Relaxed structures: monolayer SnO on Ru(11-20)

The learned potential PET-MAD placed the sheet on the contact. DFT then relaxed the sheet and the contact's outer planes.

The sheet on a slab of the contact (O22Ru96Sn22), relaxed in r2SCAN+rVV10:
140
Lattice="3.7549 7.5097 0 -15.0195 11.2646 0 0 0 25.4053" pbc="T T F"
Ru 0.235 2.19 6.956
Ru -3.99 4.068 6.956
Ru -0.235 4.694 6.956
Ru 2.112 5.945 6.956
Ru -4.459 6.571 6.956
Ru -2.112 7.823 6.956
Ru -8.683 8.449 6.956
Ru 1.643 8.448 6.956
Ru -6.336 9.7 6.956
Ru -12.907 10.326 6.956
Ru -2.582 10.326 6.956
Ru -10.561 11.578 6.956
Ru -6.806 12.203 6.956
Ru -4.459 13.455 6.956
Ru -11.03 14.081 6.956
Ru -8.683 15.332 6.956
Ru 0 0 8.236
Ru -1.877 3.129 8.236
Ru 1.877 3.755 8.236
Ru -6.102 5.007 8.236
Ru -2.347 5.632 8.236
Ru 0 6.884 8.236
Ru -6.571 7.51 8.236
Ru -4.224 8.761 8.236
Ru -10.795 9.387 8.236
Ru -0.469 9.387 8.236
Ru -8.448 10.639 8.236
Ru -4.694 11.265 8.236
Ru -12.673 12.516 8.236
Ru -8.918 13.142 8.236
Ru -6.571 14.394 8.236
Ru -10.795 16.271 8.236
Ru 0.235 2.19 9.6
Ru -3.99 4.068 9.6
Ru -0.235 4.694 9.6
Ru 2.112 5.945 9.6
Ru -4.459 6.571 9.6
Ru -2.112 7.823 9.6
Ru -8.683 8.449 9.6
Ru 1.643 8.448 9.6
Ru -6.336 9.7 9.6
Ru -12.907 10.326 9.6
Ru -2.582 10.326 9.6
Ru -10.561 11.578 9.6
Ru -6.806 12.203 9.6
Ru -4.459 13.455 9.6
Ru -11.03 14.081 9.6
Ru -8.683 15.332 9.6
Ru 0 0 10.951
Ru -1.877 3.129 10.951
Ru 1.877 3.755 10.951
Ru -6.102 5.007 10.951
Ru -2.347 5.632 10.951
Ru 0 6.884 10.951
Ru -6.571 7.51 10.951
Ru -4.224 8.761 10.951
Ru -10.795 9.387 10.951
Ru -0.469 9.387 10.951
Ru -8.448 10.639 10.951
Ru -4.694 11.265 10.951
Ru -12.673 12.516 10.951
Ru -8.918 13.142 10.951
Ru -6.571 14.394 10.951
Ru -10.795 16.271 10.951
Ru 0.219 2.172 12.296
Ru -3.99 4.045 12.342
Ru -0.248 4.673 12.273
Ru 2.111 5.935 12.3
Ru -4.469 6.593 12.327
Ru -2.115 7.801 12.283
Ru 1.628 8.444 12.299
Ru -8.679 8.46 12.281
Ru -6.321 9.692 12.324
Ru -12.889 10.334 12.266
Ru -2.565 10.333 12.273
Ru -10.547 11.598 12.28
Ru -6.801 12.208 12.294
Ru -4.462 13.448 12.269
Ru -11.052 14.116 12.327
Ru -8.68 15.33 12.29
Ru 1.741 3.772 13.645
Ru -6.025 4.967 13.604
Ru -2.459 5.693 13.631
Ru 0.058 6.806 13.64
Ru -6.719 7.522 13.642
Ru -10.684 16.292 13.641
Ru -1.781 3.122 13.706
Ru 3.637 7.553 13.714
Ru -4.037 8.752 13.703
Ru -0.669 9.368 13.744
Ru -10.912 9.457 13.677
Ru -8.367 10.588 13.664
Ru -4.776 11.33 13.705
Ru -12.55 12.446 13.675
Ru -8.984 13.231 13.683
Ru -6.401 14.37 13.723
Sn 1.532 8.46 15.326
Sn -10.415 11.657 15.335
Sn -6.872 12.245 15.308
Sn -5.876 8.589 15.915
Sn -2.366 8.767 15.94
Sn 1.348 4.67 16.027
Sn -9.898 8.402 15.98
Sn -13.81 12.201 16.01
Sn -2.405 4.61 16.081
Sn -6.277 5.089 16.139
Sn -10.149 16.096 16.146
O 1.185 6.747 16.724
O -7.891 8.578 16.778
O -6.016 10.478 16.775
O -2.275 6.592 16.892
O -11.809 12.042 16.95
O -0.739 1.17 16.952
O -4.343 4.877 17.025
O -9.861 10.314 17.006
O -2.582 10.671 16.978
O -8.23 16.164 16.959
O -0.423 4.627 17.081
O -7.835 12.4 17.122
O -13.609 13.969 17.095
O -10.078 14.293 17.104
O -5.973 6.895 17.227
O -4.071 8.592 17.167
O -0.83 8.746 17.322
O -13.934 10.478 17.278
O -4.202 12.679 17.33
O -12.055 16.094 17.358
O -2.511 3.208 17.585
O -6.205 14.701 17.604
Sn -7.927 10.478 18.049
Sn -0.528 6.798 18.129
Sn -4.38 10.723 18.199
Sn -4.086 6.735 18.267
Sn 2.905 6.824 18.252
Sn -11.74 10.336 18.252
Sn -11.783 13.958 18.27
Sn -8.158 14.17 18.274
Sn -0.576 2.869 18.358
Sn -8.002 6.984 18.406
Sn -0.713 10.59 18.393

The sheet on a slab of the contact (O22Ru112Sn22), relaxed in r2SCAN+rVV10:
156
Lattice="3.7549 7.5097 0 -15.0195 11.2646 0 0 0 26.7692" pbc="T T F"
Ru 0 0 6.966
Ru -1.877 3.129 6.966
Ru 1.877 3.755 6.966
Ru -6.102 5.007 6.966
Ru -2.347 5.632 6.966
Ru 0 6.884 6.966
Ru -6.571 7.51 6.966
Ru -4.224 8.761 6.966
Ru -10.795 9.387 6.966
Ru -0.469 9.387 6.966
Ru -8.448 10.639 6.966
Ru -4.694 11.265 6.966
Ru -12.673 12.516 6.966
Ru -8.918 13.142 6.966
Ru -6.571 14.394 6.966
Ru -10.795 16.271 6.966
Ru 0.235 2.19 8.239
Ru -3.99 4.068 8.239
Ru -0.235 4.694 8.239
Ru 2.112 5.945 8.239
Ru -4.459 6.571 8.239
Ru -2.112 7.823 8.239
Ru -8.683 8.449 8.239
Ru 1.643 8.448 8.239
Ru -6.336 9.7 8.239
Ru -12.907 10.326 8.239
Ru -2.582 10.326 8.239
Ru -10.561 11.578 8.239
Ru -6.806 12.203 8.239
Ru -4.459 13.455 8.239
Ru -11.03 14.081 8.239
Ru -8.683 15.332 8.239
Ru 0 0 9.596
Ru -1.877 3.129 9.596
Ru 1.877 3.755 9.596
Ru -6.102 5.007 9.596
Ru -2.347 5.632 9.596
Ru 0 6.884 9.596
Ru -6.571 7.51 9.596
Ru -4.224 8.761 9.596
Ru -10.795 9.387 9.596
Ru -0.469 9.387 9.596
Ru -8.448 10.639 9.596
Ru -4.694 11.265 9.596
Ru -12.673 12.516 9.596
Ru -8.918 13.142 9.596
Ru -6.571 14.394 9.596
Ru -10.795 16.271 9.596
Ru 0.235 2.19 10.975
Ru -3.99 4.068 10.975
Ru -0.235 4.694 10.975
Ru 2.112 5.945 10.975
Ru -4.459 6.571 10.975
Ru -2.112 7.823 10.975
Ru -8.683 8.449 10.975
Ru 1.643 8.448 10.975
Ru -6.336 9.7 10.975
Ru -12.907 10.326 10.975
Ru -2.582 10.326 10.975
Ru -10.561 11.578 10.975
Ru -6.806 12.203 10.975
Ru -4.459 13.455 10.975
Ru -11.03 14.081 10.975
Ru -8.683 15.332 10.975
Ru 0 0 12.305
Ru -1.877 3.129 12.305
Ru 1.877 3.755 12.305
Ru -6.102 5.007 12.305
Ru -2.347 5.632 12.305
Ru 0 6.884 12.305
Ru -6.571 7.51 12.305
Ru -4.224 8.761 12.305
Ru -10.795 9.387 12.305
Ru -0.469 9.387 12.305
Ru -8.448 10.639 12.305
Ru -4.694 11.265 12.305
Ru -12.673 12.516 12.305
Ru -8.918 13.142 12.305
Ru -6.571 14.394 12.305
Ru -10.795 16.271 12.305
Ru 0.255 2.205 13.646
Ru -4.487 6.55 13.642
Ru 1.643 8.458 13.639
Ru -12.907 10.337 13.645
Ru -6.798 12.21 13.642
Ru -8.67 15.321 13.645
Ru -3.987 4.047 13.665
Ru -0.269 4.727 13.697
Ru 2.127 5.943 13.659
Ru -2.098 7.813 13.663
Ru -8.7 8.471 13.699
Ru -6.327 9.673 13.651
Ru -2.61 10.325 13.659
Ru -10.525 11.569 13.679
Ru -4.447 13.424 13.711
Ru -11.034 14.087 13.659
Ru -1.765 3.033 15.039
Ru 1.816 3.842 15.044
Ru -2.498 5.678 15.013
Ru 0.103 6.892 15.002
Ru -6.676 7.567 14.996
Ru 3.646 7.587 15.038
Ru -4.137 8.675 15.01
Ru -10.936 9.41 15.004
Ru -12.577 12.456 15.033
Ru -6.492 14.341 14.973
Ru -5.997 4.983 15.075
Ru -0.613 9.453 15.088
Ru -8.249 10.626 15.069
Ru -4.909 11.241 15.121
Ru -9.009 13.205 15.069
Ru -10.628 16.251 15.084
Sn 0.369 2.294 16.695
Sn -2.709 10.355 16.717
Sn -11.094 14.13 16.674
Sn -10.105 10.469 17.278
Sn -6.578 10.647 17.316
Sn -10.373 17.785 17.337
Sn -3.012 2.825 17.375
Sn -6.631 6.507 17.441
Sn -2.883 6.577 17.392
Sn 0.64 6.711 17.505
Sn -6.742 14.48 17.505
O -3.044 8.643 18.114
O -12.122 10.458 18.141
O -10.248 12.361 18.137
O -1.018 2.672 18.327
O 2.563 6.778 18.31
O -6.5 8.487 18.272
O -1.199 10.56 18.325
O -14.09 12.201 18.341
O -2.817 4.602 18.448
O -4.654 6.52 18.446
O -8.563 6.769 18.395
O -6.798 12.556 18.354
O 0.709 4.914 18.472
O -8.3 10.482 18.529
O -12.068 14.286 18.481
O 0.621 8.603 18.634
O -10.201 8.778 18.591
O -1.262 6.722 18.717
O -5.056 10.629 18.718
O -8.432 14.56 18.683
O -6.736 5.084 18.929
O -10.437 16.585 18.968
Sn -12.162 12.36 19.403
Sn -4.758 8.681 19.518
Sn -0.949 0.949 19.606
Sn -0.999 4.584 19.636
Sn -8.314 8.626 19.636
Sn -1.311 8.708 19.624
Sn -8.607 12.606 19.561
Sn -12.389 16.054 19.637
Sn -4.803 4.761 19.718
Sn -4.93 12.483 19.765
Sn -8.477 16.373 19.767
